Relaxed surfaces of Zr4TaN4 (I4/m)

Miller indices refer to the conventional cell with roughly a = 7.1 Å, c = 4.7 Å. A slab's termination, or an adsorbate's site, needn't be the most stable one. Unless it was free, the lattice is the bulk crystal's, which may come from another functional.

A (001) slab (16 N, 4 Ta and 16 Zr atoms), relaxed in r2SCAN:
36
Lattice="7.0862 0 0 0 7.0862 0 0 0 21.9576" pbc="T T F"
N 4.991 0.703 7.443
N 0.703 2.095 7.443
N 6.383 4.991 7.443
N 2.095 6.383 7.443
Zr 2.78 1.353 7.592
Zr 5.734 2.78 7.592
Zr 1.353 4.306 7.592
Zr 4.306 5.734 7.592
Ta 0 0 7.656
Zr 4.979 0.687 9.847
N 2.867 1.459 9.793
Zr 0.687 2.107 9.847
N 5.627 2.867 9.793
Ta 3.543 3.543 9.806
N 1.459 4.219 9.793
Zr 6.399 4.979 9.847
N 4.219 5.627 9.793
Zr 2.107 6.399 9.847
Zr 2.856 1.436 12.11
Zr 5.651 2.856 12.11
Zr 1.436 4.23 12.11
Zr 4.23 5.651 12.11
Ta 0 0 12.152
N 5.002 0.676 12.164
N 0.676 2.084 12.164
N 6.41 5.002 12.164
N 2.084 6.41 12.164
Ta 3.543 3.543 14.302
Zr 4.896 0.763 14.366
Zr 0.763 2.19 14.366
Zr 6.323 4.896 14.366
Zr 2.19 6.323 14.366
N 2.84 1.448 14.515
N 5.639 2.84 14.515
N 1.448 4.246 14.515
N 4.246 5.639 14.515

A (001) slab with H added as an adsorbate (1 H, 16 N, 4 Ta and 16 Zr atoms), relaxed in r2SCAN with the first 18 atoms held:
37
Lattice="7.0862 0 0 0 7.0862 0 0 0 21.9576" pbc="T T F"
N 4.991 0.703 6.193
N 0.703 2.095 6.193
N 6.383 4.991 6.193
N 2.095 6.383 6.193
Zr 2.78 1.353 6.342
Zr 5.734 2.78 6.342
Zr 1.353 4.306 6.342
Zr 4.306 5.734 6.342
Ta 0 0 6.406
N 2.867 1.459 8.543
N 5.627 2.867 8.543
N 1.459 4.219 8.543
N 4.219 5.627 8.543
Zr 4.979 0.687 8.597
Zr 0.687 2.107 8.597
Ta 3.543 3.543 8.556
Zr 6.399 4.979 8.597
Zr 2.107 6.399 8.597
Ta 0 0 10.898
N 4.995 0.676 10.91
Zr 2.859 1.439 10.851
N 0.676 2.091 10.91
Zr 5.647 2.859 10.851
Zr 1.439 4.227 10.851
N 6.411 4.995 10.91
Zr 4.227 5.647 10.851
N 2.091 6.411 10.91
H 0 0 12.979
Zr 4.891 0.756 13.102
Zr 0.756 2.195 13.102
Ta 3.543 3.543 13.062
Zr 6.33 4.891 13.102
Zr 2.195 6.33 13.102
N 2.841 1.457 13.263
N 5.629 2.841 13.263
N 1.457 4.245 13.263
N 4.245 5.629 13.263

A (001) slab with H added as an adsorbate (1 H, 16 N, 4 Ta and 16 Zr atoms), relaxed in r2SCAN with the first 18 atoms held:
37
Lattice="7.0862 0 0 0 7.0862 0 0 0 21.9576" pbc="T T F"
N 4.991 0.703 6.193
N 0.703 2.095 6.193
N 6.383 4.991 6.193
N 2.095 6.383 6.193
Zr 2.78 1.353 6.342
Zr 5.734 2.78 6.342
Zr 1.353 4.306 6.342
Zr 4.306 5.734 6.342
Ta 0 0 6.406
N 2.867 1.459 8.543
N 5.627 2.867 8.543
N 1.459 4.219 8.543
N 4.219 5.627 8.543
Zr 4.979 0.687 8.597
Zr 0.687 2.107 8.597
Ta 3.543 3.543 8.556
Zr 6.399 4.979 8.597
Zr 2.107 6.399 8.597
Ta 0 0 10.89
N 4.996 0.676 10.913
Zr 2.857 1.438 10.853
N 0.675 2.09 10.914
Zr 5.648 2.857 10.853
Zr 1.437 4.229 10.852
N 6.41 4.996 10.913
Zr 4.229 5.649 10.852
N 2.09 6.41 10.913
Zr 4.91 0.753 13.107
Zr 0.752 2.174 13.107
Ta 3.542 3.541 13.051
Zr 6.331 4.91 13.107
Zr 2.174 6.332 13.107
N 2.848 1.449 13.262
N 5.636 2.849 13.263
N 1.448 4.236 13.261
N 4.235 5.637 13.261
H 7.083 7.084 13.959

A (001) slab with H added as an adsorbate (1 H, 16 N, 4 Ta and 16 Zr atoms), relaxed in r2SCAN with the first 18 atoms held:
37
Lattice="7.0862 0 0 0 7.0862 0 0 0 21.9576" pbc="T T F"
N 4.991 0.703 6.193
N 0.703 2.095 6.193
N 6.383 4.991 6.193
N 2.095 6.383 6.193
Zr 2.78 1.353 6.342
Zr 5.734 2.78 6.342
Zr 1.353 4.306 6.342
Zr 4.306 5.734 6.342
Ta 0 0 6.406
N 2.867 1.459 8.543
N 5.627 2.867 8.543
N 1.459 4.219 8.543
N 4.219 5.627 8.543
Zr 4.979 0.687 8.597
Zr 0.687 2.107 8.597
Ta 3.543 3.543 8.556
Zr 6.399 4.979 8.597
Zr 2.107 6.399 8.597
Ta 0 0 10.91
N 4.992 0.687 10.916
Zr 2.839 1.415 10.861
N 0.687 2.094 10.916
Zr 5.671 2.839 10.861
Zr 1.415 4.248 10.861
N 6.4 4.993 10.915
Zr 4.248 5.671 10.861
N 2.094 6.4 10.916
Zr 4.889 0.773 13.122
Zr 0.773 2.199 13.123
Zr 6.315 4.889 13.122
Zr 2.199 6.315 13.122
Ta 3.544 3.544 13.178
N 2.834 1.424 13.251
N 5.664 2.835 13.25
N 1.423 4.254 13.251
N 4.254 5.665 13.25
H 3.544 3.545 14.991

A (001) slab with OH added as an adsorbate (1 H, 16 N, 1 O, 4 Ta and 16 Zr atoms), relaxed in r2SCAN with the first 18 atoms held:
38
Lattice="7.0862 0 0 0 7.0862 0 0 0 21.9576" pbc="T T F"
N 4.991 0.703 6.193
N 0.703 2.095 6.193
N 6.383 4.991 6.193
N 2.095 6.383 6.193
Zr 2.78 1.353 6.342
Zr 5.734 2.78 6.342
Zr 1.353 4.306 6.342
Zr 4.306 5.734 6.342
Ta 0 0 6.406
N 2.867 1.459 8.543
N 5.627 2.867 8.543
N 1.459 4.219 8.543
N 4.219 5.627 8.543
Zr 4.979 0.687 8.597
Zr 0.687 2.107 8.597
Ta 3.543 3.543 8.556
Zr 6.399 4.979 8.597
Zr 2.107 6.399 8.597
Ta 0 0 10.903
N 4.993 0.673 10.911
Zr 2.857 1.442 10.851
N 0.674 2.093 10.911
Zr 5.644 2.857 10.851
Zr 1.442 4.229 10.851
N 6.413 4.993 10.911
Zr 4.229 5.644 10.851
N 2.093 6.412 10.911
Ta 3.542 3.543 13.048
Zr 4.927 0.749 13.102
Zr 0.749 2.158 13.103
Zr 6.337 4.926 13.102
Zr 2.159 6.337 13.103
N 2.859 1.445 13.264
N 5.64 2.858 13.265
N 1.445 4.227 13.265
N 4.227 5.64 13.266
O 0.001 0.001 14.281
H 0.002 0.003 15.251

A (001) slab with OH added as an adsorbate (1 H, 16 N, 1 O, 4 Ta and 16 Zr atoms), relaxed in r2SCAN with the first 18 atoms held:
38
Lattice="7.0862 0 0 0 7.0862 0 0 0 21.9576" pbc="T T F"
N 4.991 0.703 6.193
N 0.703 2.095 6.193
N 6.383 4.991 6.193
N 2.095 6.383 6.193
Zr 2.78 1.353 6.342
Zr 5.734 2.78 6.342
Zr 1.353 4.306 6.342
Zr 4.306 5.734 6.342
Ta 0 0 6.406
N 2.867 1.459 8.543
N 5.627 2.867 8.543
N 1.459 4.219 8.543
N 4.219 5.627 8.543
Zr 4.979 0.687 8.597
Zr 0.687 2.107 8.597
Ta 3.543 3.543 8.556
Zr 6.399 4.979 8.597
Zr 2.107 6.399 8.597
Zr 1.438 4.234 10.843
N 5.001 0.674 10.902
Zr 2.842 1.428 10.858
N 0.661 2.094 10.899
Zr 5.642 2.867 10.855
N 6.404 4.993 10.936
Zr 4.228 5.652 10.866
N 2.095 6.399 10.935
Ta 0.01 7.063 10.941
Ta 3.544 3.537 13.045
Zr 4.835 0.801 13.085
Zr 0.75 2.204 13.073
N 1.478 4.189 13.156
Zr 6.36 4.95 13.203
Zr 2.131 6.298 13.198
N 2.797 1.455 13.293
N 5.623 2.877 13.254
N 4.234 5.66 13.261
O 0.509 6.026 14.735
H 0.111 6.828 15.098

A (001) slab with OH added as an adsorbate (1 H, 16 N, 1 O, 4 Ta and 16 Zr atoms), relaxed in r2SCAN with the first 18 atoms held:
38
Lattice="7.0862 0 0 0 7.0862 0 0 0 21.9576" pbc="T T F"
N 4.991 0.703 6.193
N 0.703 2.095 6.193
N 6.383 4.991 6.193
N 2.095 6.383 6.193
Zr 2.78 1.353 6.342
Zr 5.734 2.78 6.342
Zr 1.353 4.306 6.342
Zr 4.306 5.734 6.342
Ta 0 0 6.406
N 2.867 1.459 8.543
N 5.627 2.867 8.543
N 1.459 4.219 8.543
N 4.219 5.627 8.543
Zr 4.979 0.687 8.597
Zr 0.687 2.107 8.597
Ta 3.543 3.543 8.556
Zr 6.399 4.979 8.597
Zr 2.107 6.399 8.597
N 4.997 0.662 10.902
Zr 2.844 1.421 10.861
N 0.675 2.089 10.916
Zr 5.644 2.845 10.855
Zr 1.448 4.238 10.87
N 6.411 4.999 10.911
Zr 4.212 5.653 10.859
N 2.09 6.4 10.936
Ta 0.036 7.071 10.94
Ta 3.537 3.521 13.045
Zr 4.873 0.768 13.088
Zr 0.765 2.187 13.103
Zr 6.286 4.859 13.093
N 2.831 1.451 13.23
N 1.428 4.221 13.241
N 4.244 5.629 13.246
N 5.629 2.816 13.277
Zr 2.188 6.298 13.382
O 1.853 6.542 15.334
H 1.473 6.074 16.076
